Relaxed crystal structures

NaTaO3 (P4/mbm), relaxed in r2SCAN:
{"group": "P4/mbm", "cell": {"a": 5.48, "c": 3.955}, "sites": [["Na", "2c", 0, 0.5, 0.5], ["Ta", "2a", 0, 0, 0], ["O", "2b", 0, 0, 0.5], ["O", "4g", 0.1984, 0.6984, 0]]}

Ba3CdTa2O9 (P-3m1), relaxed in r2SCAN:
{"group": "P-3m1", "cell": {"a": 5.885, "c": 7.273}, "sites": [["Ba", "1a", 0, 0, 0], ["Ba", "2d", "1/3", "2/3", 0.3369], ["Cd", "1b", 0, 0, 0.5], ["Ta", "2d", "1/3", "2/3", 0.832], ["O", "3e", 0.5, 0, 0], ["O", "6i", 0.1767, 0.8233, 0.6864]]}

Ba2HoTaO6 (I4/m), relaxed in r2SCAN:
{"group": "I4/m", "cell": {"a": 5.954, "c": 8.454}, "sites": [["Ba", "4d", 0, 0.5, 0.25], ["Ho", "2a", 0, 0, 0], ["Ta", "2b", 0, 0, 0.5], ["O", "4e", 0, 0, 0.2638], ["O", "8h", 0.2423, 0.2856, 0]]}

Sr2InTaO6 (P21/c), relaxed in r2SCAN:
{"group": "P2_1/c", "cell": {"a": 5.735, "b": 5.766, "c": 9.933, "beta": 125.19}, "sites": [["Sr", "4e", 0.2555, 0.0293, 0.7496], ["In", "2a", 0, 0, 0], ["Ta", "2d", 0.5, 0, 0.5], ["O", "4e", 0.1914, 0.0159, 0.2606], ["O", "4e", 0.2621, 0.7063, 0.0352], ["O", "4e", 0.3329, 0.2263, 0.0375]]}
